Relaxed structures from a DFT study of In on Mo's site at the ⟨100⟩ edge dislocation in Mo (Im-3m)

They can include metastable forms and reference structures, such as a clean host or a free molecule. Learned potentials proposed many of the starting structures, and made any amorphous part.

The defect in the dipole's cell (InMo587), relaxed in PBEsol with the first 380 atoms held:
588
Lattice="33.1361 0 0 0.0801 30.9729 2.2131 0 0 8.8525" pbc="T T T"
Mo 2.434 0.115 2.214
Mo 5.752 0.269 2.214
Mo 12.323 0.321 2.215
Mo 9.05 0.395 2.215
Mo 30.522 2.029 2.214
Mo 17.471 2.063 2.214
Mo 0.67 2.172 2.214
Mo 3.99 2.324 2.214
Mo 14.122 2.3 2.215
Mo 7.349 2.524 2.214
Mo 10.694 2.629 2.215
Mo 22.416 4.029 2.215
Mo 25.617 4.036 2.215
Mo 19.206 4.133 2.215
Mo 28.83 4.128 2.214
Mo 15.973 4.303 2.215
Mo 32.056 4.253 2.214
Mo 2.166 4.386 2.214
Mo 5.458 4.538 2.214
Mo 12.685 4.525 2.216
Mo 8.857 4.796 2.215
Mo 24.039 6.228 2.215
Mo 20.884 6.273 2.215
Mo 27.196 6.273 2.215
Mo 17.724 6.394 2.215
Mo 30.359 6.372 2.214
Mo 0.39 6.494 2.215
Mo 3.573 6.622 2.215
Mo 11.289 6.626 2.218
Mo 14.548 6.554 2.215
Mo 6.757 6.777 2.215
Mo 19.416 8.543 2.215
Mo 22.511 8.459 2.215
Mo 25.614 8.457 2.215
Mo 28.721 8.528 2.214
Mo 31.82 8.642 2.214
Mo 16.344 8.687 2.215
Mo 1.76 8.773 2.214
Mo 13.34 8.846 2.216
Mo 4.787 8.926 2.214
Mo 7.712 9.121 2.216
Mo 10.466 9.086 2.216
Mo 21.018 10.728 2.215
Mo 24.078 10.677 2.214
Mo 27.144 10.715 2.214
Mo 30.202 10.817 2.214
Mo 17.98 10.856 2.215
Mo 0.104 10.951 2.214
Mo 14.979 11.032 2.215
Mo 3.113 11.105 2.214
Mo 12.019 11.245 2.215
Mo 6.087 11.284 2.215
Mo 9.059 11.44 2.216
Mo 22.566 12.93 2.214
Mo 25.606 12.921 2.214
Mo 19.54 13.039 2.215
Mo 28.644 13.005 2.214
Mo 31.664 13.139 2.214
Mo 16.539 13.212 2.215
Mo 1.531 13.295 2.214
Mo 13.554 13.409 2.215
Mo 4.524 13.46 2.214
Mo 7.526 13.598 2.215
Mo 10.556 13.59 2.215
Mo 33.128 15.487 2.214
Mo 2.993 15.645 2.214
Mo 15.066 15.583 2.214
Mo 6.005 15.781 2.215
Mo 9.036 15.83 2.215
Mo 12.066 15.757 2.214
Mo 1.456 17.835 2.215
Mo 13.58 17.935 2.214
Mo 4.477 17.969 2.215
Mo 10.555 18.044 2.214
Mo 7.514 18.054 2.215
Mo 2.918 20.157 2.215
Mo 12.102 20.246 2.214
Mo 5.977 20.26 2.215
Mo 9.043 20.297 2.214
Mo 4.4 22.446 2.214
Mo 7.506 22.517 2.214
Mo 10.61 22.515 2.213
Mo 2.761 24.602 2.214
Mo 5.925 24.702 2.214
Mo 9.081 24.747 2.214
Mo 12.236 24.702 2.214
Mo 4.29 26.847 2.214
Mo 7.504 26.938 2.214
Mo 10.705 26.945 2.214
Mo 2.599 28.945 2.214
Mo 5.874 29.08 2.214
Mo 12.366 29.101 2.214
Mo 9.124 29.161 2.214
Mo 0.778 0.038 4.427
Mo 4.091 0.192 4.427
Mo 13.983 0.196 4.428
Mo 7.407 0.346 4.428
Mo 10.68 0.395 4.428
Mo 32.161 2.1 4.427
Mo 2.322 2.247 4.427
Mo 15.801 2.174 4.428
Mo 5.661 2.414 4.427
Mo 12.339 2.514 4.428
Mo 9 2.595 4.428
Mo 20.811 4.069 4.428
Mo 27.222 4.077 4.428
Mo 17.583 4.215 4.428
Mo 30.44 4.188 4.428
Mo 0.538 4.319 4.428
Mo 14.342 4.405 4.428
Mo 3.791 4.456 4.427
Mo 7.144 4.661 4.428
Mo 10.455 4.899 4.429
Mo 22.459 6.238 4.428
Mo 25.615 6.241 4.428
Mo 19.301 6.326 4.428
Mo 28.774 6.317 4.427
Mo 31.938 6.432 4.428
Mo 16.128 6.475 4.428
Mo 1.97 6.557 4.427
Mo 12.932 6.615 4.43
Mo 5.148 6.69 4.428
Mo 8.415 6.878 4.427
Mo 24.06 8.447 4.428
Mo 20.96 8.493 4.428
Mo 27.167 8.486 4.428
Mo 17.872 8.609 4.428
Mo 30.271 8.582 4.427
Mo 0.225 8.705 4.427
Mo 3.281 8.844 4.428
Mo 14.824 8.769 4.429
Mo 11.86 8.926 4.429
Mo 6.259 9.002 4.428
Mo 9.098 9.301 4.43
Mo 22.546 10.692 4.428
Mo 25.611 10.685 4.427
Mo 19.496 10.786 4.428
Mo 28.675 10.76 4.427
Mo 16.474 10.94 4.428
Mo 31.725 10.88 4.427
Mo 1.613 11.026 4.427
Mo 13.495 11.123 4.428
Mo 4.602 11.191 4.428
Mo 7.555 11.398 4.428
Mo 10.557 11.389 4.429
Mo 24.086 12.912 4.427
Mo 21.05 12.973 4.428
Mo 27.127 12.953 4.427
Mo 18.036 13.118 4.428
Mo 30.156 13.068 4.427
Mo 0.031 13.216 4.427
Mo 15.046 13.31 4.428
Mo 3.028 13.378 4.427
Mo 6.022 13.54 4.428
Mo 12.062 13.508 4.428
Mo 9.043 13.622 4.428
Mo 31.628 15.407 4.428
Mo 16.56 15.487 4.427
Mo 1.492 15.567 4.427
Mo 4.498 15.715 4.428
Mo 13.567 15.676 4.427
Mo 7.518 15.821 4.428
Mo 10.553 15.811 4.428
Mo 33.089 17.759 4.428
Mo 2.965 17.906 4.428
Mo 15.084 17.856 4.427
Mo 5.994 18.022 4.428
Mo 12.071 18.002 4.427
Mo 9.035 18.062 4.428
Mo 1.396 20.094 4.428
Mo 4.446 20.214 4.428
Mo 13.624 20.189 4.427
Mo 7.51 20.289 4.427
Mo 10.575 20.283 4.427
Mo 2.85 22.392 4.428
Mo 5.954 22.488 4.427
Mo 9.06 22.527 4.427
Mo 12.161 22.481 4.427
Mo 4.346 24.657 4.427
Mo 7.506 24.734 4.427
Mo 10.661 24.736 4.427
Mo 2.68 26.786 4.427
Mo 5.898 26.898 4.427
Mo 12.31 26.905 4.427
Mo 9.107 26.956 4.427
Mo 0.96 28.874 4.427
Mo 4.24 29.016 4.427
Mo 14.005 29.014 4.428
Mo 7.503 29.132 4.427
Mo 10.745 29.151 4.428
Mo 2.434 0.115 6.641
Mo 5.753 0.269 6.64
Mo 12.323 0.321 6.641
Mo 9.05 0.395 6.641
Mo 30.522 2.029 6.641
Mo 17.471 2.063 6.641
Mo 0.67 2.172 6.641
Mo 3.99 2.324 6.64
Mo 14.122 2.3 6.641
Mo 7.349 2.524 6.641
Mo 10.694 2.629 6.641
Mo 22.416 4.029 6.641
Mo 25.617 4.036 6.641
Mo 19.206 4.133 6.641
Mo 28.83 4.128 6.641
Mo 15.973 4.303 6.641
Mo 32.056 4.253 6.641
Mo 2.166 4.386 6.641
Mo 5.458 4.538 6.64
Mo 12.685 4.525 6.642
Mo 8.857 4.797 6.641
Mo 24.039 6.228 6.641
Mo 20.884 6.273 6.641
Mo 27.196 6.273 6.641
Mo 17.724 6.394 6.641
Mo 30.359 6.372 6.64
Mo 0.39 6.494 6.641
Mo 3.573 6.622 6.641
Mo 11.289 6.626 6.643
Mo 14.548 6.554 6.642
Mo 6.757 6.777 6.641
Mo 19.416 8.543 6.641
Mo 22.511 8.459 6.641
Mo 25.614 8.457 6.641
Mo 28.721 8.528 6.641
Mo 31.82 8.642 6.64
Mo 16.344 8.687 6.642
Mo 1.76 8.773 6.64
Mo 13.34 8.846 6.643
Mo 4.787 8.926 6.641
Mo 7.712 9.121 6.642
Mo 10.466 9.086 6.643
Mo 21.018 10.728 6.641
Mo 24.078 10.677 6.641
Mo 27.144 10.715 6.64
Mo 30.202 10.817 6.64
Mo 17.98 10.856 6.641
Mo 0.104 10.951 6.64
Mo 14.979 11.032 6.641
Mo 3.113 11.105 6.64
Mo 12.019 11.245 6.641
Mo 6.087 11.284 6.641
Mo 9.059 11.44 6.642
Mo 22.566 12.93 6.641
Mo 25.606 12.921 6.64
Mo 19.54 13.039 6.641
Mo 28.644 13.005 6.64
Mo 31.664 13.139 6.64
Mo 16.539 13.212 6.641
Mo 1.531 13.295 6.64
Mo 13.554 13.409 6.641
Mo 4.524 13.46 6.64
Mo 7.526 13.598 6.641
Mo 10.556 13.59 6.641
Mo 33.128 15.487 6.64
Mo 2.993 15.645 6.641
Mo 15.066 15.583 6.64
Mo 6.005 15.781 6.641
Mo 9.036 15.83 6.641
Mo 12.066 15.757 6.641
Mo 1.456 17.835 6.641
Mo 13.58 17.935 6.64
Mo 4.477 17.969 6.641
Mo 10.555 18.044 6.64
Mo 7.514 18.054 6.641
Mo 2.918 20.157 6.641
Mo 12.102 20.246 6.64
Mo 5.977 20.26 6.641
Mo 9.043 20.297 6.64
Mo 4.4 22.446 6.641
Mo 7.506 22.517 6.64
Mo 10.61 22.515 6.64
Mo 2.761 24.602 6.641
Mo 5.925 24.702 6.64
Mo 9.081 24.747 6.64
Mo 12.236 24.702 6.64
Mo 4.29 26.847 6.64
Mo 7.504 26.938 6.64
Mo 10.705 26.945 6.64
Mo 2.599 28.945 6.64
Mo 5.874 29.08 6.64
Mo 12.366 29.101 6.641
Mo 9.124 29.161 6.64
Mo 0.778 0.038 8.854
Mo 4.091 0.192 8.854
Mo 13.983 0.196 8.854
Mo 7.407 0.346 8.854
Mo 10.68 0.395 8.855
Mo 32.161 2.1 8.854
Mo 2.322 2.247 8.854
Mo 15.801 2.174 8.855
Mo 5.661 2.414 8.854
Mo 12.339 2.514 8.855
Mo 9 2.595 8.855
Mo 20.811 4.069 8.854
Mo 27.222 4.077 8.854
Mo 17.583 4.215 8.854
Mo 30.44 4.188 8.854
Mo 0.538 4.319 8.854
Mo 14.341 4.405 8.855
Mo 3.791 4.456 8.854
Mo 7.144 4.661 8.855
Mo 10.456 4.897 8.856
Mo 22.459 6.238 8.855
Mo 25.615 6.241 8.855
Mo 19.301 6.326 8.855
Mo 28.774 6.317 8.854
Mo 31.938 6.432 8.855
Mo 16.128 6.475 8.855
Mo 1.97 6.557 8.854
Mo 12.932 6.615 8.857
Mo 5.148 6.69 8.855
Mo 8.415 6.878 8.854
Mo 24.06 8.447 8.855
Mo 20.96 8.493 8.855
Mo 27.167 8.486 8.854
Mo 17.872 8.609 8.855
Mo 30.271 8.582 8.854
Mo 0.225 8.705 8.854
Mo 3.281 8.844 8.854
Mo 14.824 8.769 8.856
Mo 11.86 8.926 8.856
Mo 6.259 9.002 8.855
Mo 9.098 9.301 8.856
Mo 22.546 10.692 8.854
Mo 25.611 10.685 8.854
Mo 19.496 10.786 8.855
Mo 28.675 10.76 8.854
Mo 16.474 10.94 8.855
Mo 31.725 10.88 8.854
Mo 1.613 11.026 8.854
Mo 13.495 11.123 8.855
Mo 4.602 11.192 8.854
Mo 7.555 11.398 8.854
Mo 10.557 11.389 8.855
Mo 24.086 12.912 8.854
Mo 21.05 12.973 8.854
Mo 27.127 12.953 8.854
Mo 18.036 13.118 8.855
Mo 30.156 13.068 8.854
Mo 0.031 13.216 8.854
Mo 15.046 13.31 8.855
Mo 3.028 13.378 8.854
Mo 6.022 13.54 8.855
Mo 12.062 13.508 8.855
Mo 9.043 13.622 8.855
Mo 31.628 15.407 8.854
Mo 16.56 15.487 8.854
Mo 1.492 15.567 8.854
Mo 4.498 15.715 8.855
Mo 13.567 15.676 8.854
Mo 7.518 15.821 8.855
Mo 10.553 15.811 8.854
Mo 33.089 17.759 8.855
Mo 2.965 17.906 8.854
Mo 15.084 17.856 8.854
Mo 5.994 18.022 8.855
Mo 12.071 18.002 8.854
Mo 9.035 18.062 8.854
Mo 1.396 20.094 8.855
Mo 4.446 20.214 8.854
Mo 13.624 20.189 8.854
Mo 7.51 20.289 8.854
Mo 10.575 20.283 8.854
Mo 2.85 22.392 8.854
Mo 5.954 22.488 8.854
Mo 9.06 22.527 8.854
Mo 12.161 22.481 8.854
Mo 4.346 24.657 8.854
Mo 7.506 24.734 8.854
Mo 10.661 24.736 8.853
Mo 2.68 26.786 8.854
Mo 5.898 26.898 8.854
Mo 12.31 26.905 8.854
Mo 9.107 26.956 8.854
Mo 0.96 28.874 8.854
Mo 4.24 29.016 8.854
Mo 14.005 29.014 8.854
Mo 7.503 29.132 8.854
Mo 10.745 29.151 8.854
Mo 15.673 0.064 2.215
Mo 24.002 1.824 2.215
Mo 20.753 1.89 2.214
Mo 27.249 1.891 2.215
Mo 24.085 15.139 2.214
Mo 21.054 15.213 2.216
Mo 27.119 15.187 2.215
Mo 30.13 15.328 2.214
Mo 18.054 15.389 2.214
Mo 22.564 17.375 2.214
Mo 25.599 17.362 2.218
Mo 28.601 17.511 2.214
Mo 19.567 17.563 2.214
Mo 31.592 17.679 2.215
Mo 16.581 17.763 2.214
Mo 24.072 19.513 2.228
Mo 21.11 19.723 2.213
Mo 27.042 19.681 2.219
Mo 18.145 19.937 2.214
Mo 30.012 19.865 2.216
Mo 33.018 20.024 2.215
Mo 15.141 20.118 2.213
Mo 25.438 21.845 2.225
Mo 22.68 21.881 2.198
Mo 19.793 22.116 2.211
Mo 28.344 22.051 2.214
Mo 31.361 22.202 2.215
Mo 1.301 22.333 2.215
Mo 16.781 22.286 2.212
Mo 13.707 22.431 2.213
Mo 26.365 24.21 2.219
Mo 29.554 24.348 2.21
Mo 18.573 24.416 2.212
Mo 32.731 24.482 2.216
Mo 15.399 24.58 2.213
Mo 24.131 26.196 2.205
Mo 27.653 26.424 2.217
Mo 20.456 26.452 2.232
Mo 30.947 26.588 2.215
Mo 1.061 26.722 2.214
Mo 17.163 26.67 2.215
Mo 13.92 26.841 2.214
Mo 22.413 28.41 2.238
Mo 25.738 28.434 2.212
Mo 29.115 28.643 2.215
Mo 19.007 28.685 2.216
Mo 32.444 28.801 2.214
Mo 15.654 28.909 2.215
Mo 24.073 30.598 2.215
Mo 20.789 30.689 2.22
Mo 27.359 30.694 2.212
Mo 17.437 30.915 2.215
Mo 30.68 30.856 2.214
Mo 21.783 24.294 2.264
Mo 22.379 1.838 4.429
Mo 25.622 1.843 4.428
Mo 19.111 1.971 4.424
Mo 28.881 1.956 4.427
Mo 24.016 4.022 4.428
Mo 25.604 15.148 4.427
Mo 22.567 15.161 4.427
Mo 19.553 15.298 4.428
Mo 28.625 15.257 4.427
Mo 24.081 17.342 4.427
Mo 27.103 17.428 4.427
Mo 21.061 17.463 4.427
Mo 30.097 17.592 4.428
Mo 18.075 17.661 4.427
Mo 22.572 19.581 4.426
Mo 25.572 19.573 4.427
Mo 19.628 19.842 4.427
Mo 28.528 19.778 4.427
Mo 31.511 19.95 4.428
Mo 16.648 20.034 4.427
Mo 24.027 21.676 4.425
Mo 21.272 22.013 4.426
Mo 26.858 21.959 4.427
Mo 29.835 22.132 4.428
Mo 18.301 22.199 4.426
Mo 32.893 22.271 4.428
Mo 15.25 22.365 4.427
Mo 24.671 24.11 4.429
Mo 20.178 24.335 4.426
Mo 27.932 24.28 4.427
Mo 31.132 24.419 4.427
Mo 1.176 24.543 4.427
Mo 16.995 24.497 4.427
Mo 13.821 24.648 4.427
Mo 22.568 26.157 4.426
Mo 25.926 26.32 4.428
Mo 29.307 26.511 4.428
Mo 18.8 26.57 4.427
Mo 32.577 26.656 4.428
Mo 15.539 26.759 4.427
Mo 24.096 28.392 4.427
Mo 20.759 28.506 4.427
Mo 27.435 28.55 4.428
Mo 30.788 28.724 4.428
Mo 17.321 28.801 4.427
Mo 22.437 30.618 4.427
Mo 25.714 30.626 4.428
Mo 19.127 30.794 4.427
Mo 29.022 30.776 4.428
Mo 32.339 30.934 4.427
Mo 15.672 0.062 6.641
Mo 24.003 1.823 6.641
Mo 20.753 1.89 6.641
Mo 27.248 1.892 6.641
Mo 24.085 15.138 6.64
Mo 21.054 15.213 6.639
Mo 27.119 15.187 6.639
Mo 30.13 15.328 6.641
Mo 18.054 15.389 6.642
Mo 22.565 17.375 6.639
Mo 25.599 17.362 6.637
Mo 28.601 17.51 6.641
Mo 19.567 17.562 6.639
Mo 31.592 17.679 6.64
Mo 16.581 17.764 6.64
Mo 24.072 19.513 6.624
Mo 21.111 19.723 6.641
Mo 27.042 19.681 6.635
Mo 18.145 19.937 6.639
Mo 30.012 19.865 6.64
Mo 33.018 20.024 6.642
Mo 15.141 20.118 6.641
Mo 25.437 21.844 6.627
Mo 19.793 22.117 6.641
Mo 28.344 22.051 6.641
Mo 31.361 22.202 6.641
Mo 1.301 22.334 6.641
Mo 16.781 22.286 6.641
Mo 13.707 22.431 6.64
Mo 26.365 24.209 6.637
Mo 21.789 24.297 6.586
Mo 29.554 24.348 6.645
Mo 18.573 24.416 6.641
Mo 32.73 24.482 6.639
Mo 15.399 24.58 6.64
Mo 27.654 26.424 6.639
Mo 20.455 26.452 6.621
Mo 30.947 26.587 6.64
Mo 1.061 26.722 6.64
Mo 17.162 26.67 6.639
Mo 13.92 26.841 6.641
Mo 22.414 28.41 6.616
Mo 25.738 28.434 6.644
Mo 29.116 28.643 6.641
Mo 19.006 28.686 6.638
Mo 32.444 28.801 6.641
Mo 15.654 28.909 6.64
Mo 24.073 30.598 6.641
Mo 20.789 30.689 6.634
Mo 27.359 30.694 6.643
Mo 17.438 30.915 6.64
Mo 30.68 30.857 6.641
Mo 22.68 21.881 6.654
Mo 24.129 26.195 6.65
Mo 22.379 1.838 8.852
Mo 25.622 1.843 8.853
Mo 19.111 1.971 8.856
Mo 28.881 1.956 8.855
Mo 24.016 4.022 8.854
Mo 25.606 15.145 8.853
Mo 22.566 15.156 8.853
Mo 19.554 15.297 8.854
Mo 28.625 15.256 8.853
Mo 24.08 17.333 8.853
Mo 27.109 17.421 8.853
Mo 21.055 17.454 8.853
Mo 30.097 17.595 8.854
Mo 18.073 17.663 8.853
Mo 25.587 19.528 8.853
Mo 22.569 19.557 8.853
Mo 28.521 19.79 8.854
Mo 19.635 19.85 8.853
Mo 31.51 19.949 8.854
Mo 16.65 20.034 8.853
Mo 24.088 21.514 8.852
Mo 21.297 22.036 8.852
Mo 26.862 21.978 8.853
Mo 29.847 22.119 8.854
Mo 18.306 22.195 8.852
Mo 32.897 22.271 8.854
Mo 15.251 22.366 8.853
In 24.026 24.201 8.855
Mo 20.185 24.335 8.852
Mo 27.98 24.278 8.854
Mo 31.14 24.416 8.854
Mo 1.177 24.543 8.853
Mo 17.007 24.501 8.853
Mo 13.824 24.648 8.853
Mo 22.181 26.34 8.852
Mo 25.984 26.297 8.853
Mo 29.318 26.516 8.854
Mo 18.816 26.572 8.853
Mo 32.577 26.655 8.854
Mo 15.545 26.759 8.853
Mo 24.067 28.398 8.854
Mo 27.435 28.543 8.854
Mo 20.706 28.555 8.852
Mo 30.786 28.726 8.854
Mo 17.327 28.8 8.854
Mo 22.437 30.609 8.854
Mo 25.709 30.619 8.854
Mo 19.117 30.804 8.853
Mo 29.021 30.779 8.854
Mo 32.339 30.934 8.854
